Relaxed crystal structures

VMo3Se8 (P-6m2), relaxed in r2SCAN+rVV10:
{"group": "P-6m2", "cell": {"a": 3.315, "c": 26.051}, "sites": [["V", "1a", 0, 0, 0], ["Mo", "1d", "1/3", "2/3", 0.5], ["Mo", "2g", 0, 0, 0.2496], ["Se", "2g", 0, 0, 0.4365], ["Se", "2h", "1/3", "2/3", 0.0609], ["Se", "2i", "2/3", "1/3", 0.1862], ["Se", "2i", "2/3", "1/3", 0.3131]]}

Mo2Mn3Si (P63/mmc), relaxed in r2SCAN+rVV10:
{"group": "P6_3/mmc", "cell": {"a": 4.774, "c": 7.807}, "sites": [["Mo", "4f", "1/3", "2/3", 0.0681], ["Si", "2a", 0, 0, 0], ["Mn", "6h", 0.8281, 0.6562, 0.25]]}

Mo2MnB2 (P4/mbm), relaxed in r2SCAN+rVV10:
{"group": "P4/mbm", "cell": {"a": 5.798, "c": 3.153}, "sites": [["Mo", "4h", 0.1775, 0.6775, 0.5], ["Mn", "2a", 0, 0, 0], ["B", "4g", 0.3876, 0.8876, 0]]}

MoMnRu6 (P-6m2), relaxed in r2SCAN+rVV10:
{"group": "P-6m2", "cell": {"a": 5.428, "c": 4.271}, "sites": [["Mn", "1c", "1/3", "2/3", 0], ["Mo", "1f", "2/3", "1/3", 0.5], ["Ru", "3j", 0.8354, 0.1646, 0], ["Ru", "3k", 0.1705, 0.8295, 0.5]]}

MoMnRh6 (P-6m2), relaxed in r2SCAN+rVV10:
{"group": "P-6m2", "cell": {"a": 5.431, "c": 4.308}, "sites": [["Mn", "1c", "1/3", "2/3", 0], ["Mo", "1f", "2/3", "1/3", 0.5], ["Rh", "3j", 0.8334, 0.1666, 0], ["Rh", "3k", 0.1667, 0.8333, 0.5]]}

MoCrRh6 (P-6m2), relaxed in r2SCAN+rVV10:
{"group": "P-6m2", "cell": {"a": 5.417, "c": 4.298}, "sites": [["Cr", "1c", "1/3", "2/3", 0], ["Mo", "1f", "2/3", "1/3", 0.5], ["Rh", "3j", 0.8338, 0.1662, 0], ["Rh", "3k", 0.1682, 0.8318, 0.5]]}

MoMnIr6 (P-6m2), relaxed in r2SCAN+rVV10:
{"group": "P-6m2", "cell": {"a": 5.463, "c": 4.353}, "sites": [["Mn", "1c", "1/3", "2/3", 0], ["Mo", "1f", "2/3", "1/3", 0.5], ["Ir", "3j", 0.834, 0.166, 0], ["Ir", "3k", 0.1677, 0.8323, 0.5]]}

Mo2MnIr9 (R-3m), relaxed in r2SCAN+rVV10:
{"group": "R-3m", "cell": {"a": 5.456, "c": 19.778}, "sites": [["Mn", "3a", 0, 0, 0], ["Mo", "6c", 0, 0, 0.2203], ["Ir", "9e", 0.5, 0, 0], ["Ir", "18h", 0.4996, 0.5004, 0.2216]]}

Mo2MnIr9 (P63/mmc), relaxed in r2SCAN+rVV10:
{"group": "P6_3/mmc", "cell": {"a": 5.47, "c": 13.118}, "sites": [["Mn", "2c", "1/3", "2/3", 0.25], ["Mo", "4f", "1/3", "2/3", 0.5847], ["Ir", "6h", 0.834, 0.668, 0.25], ["Ir", "12k", 0.8338, 0.6676, 0.5819]]}
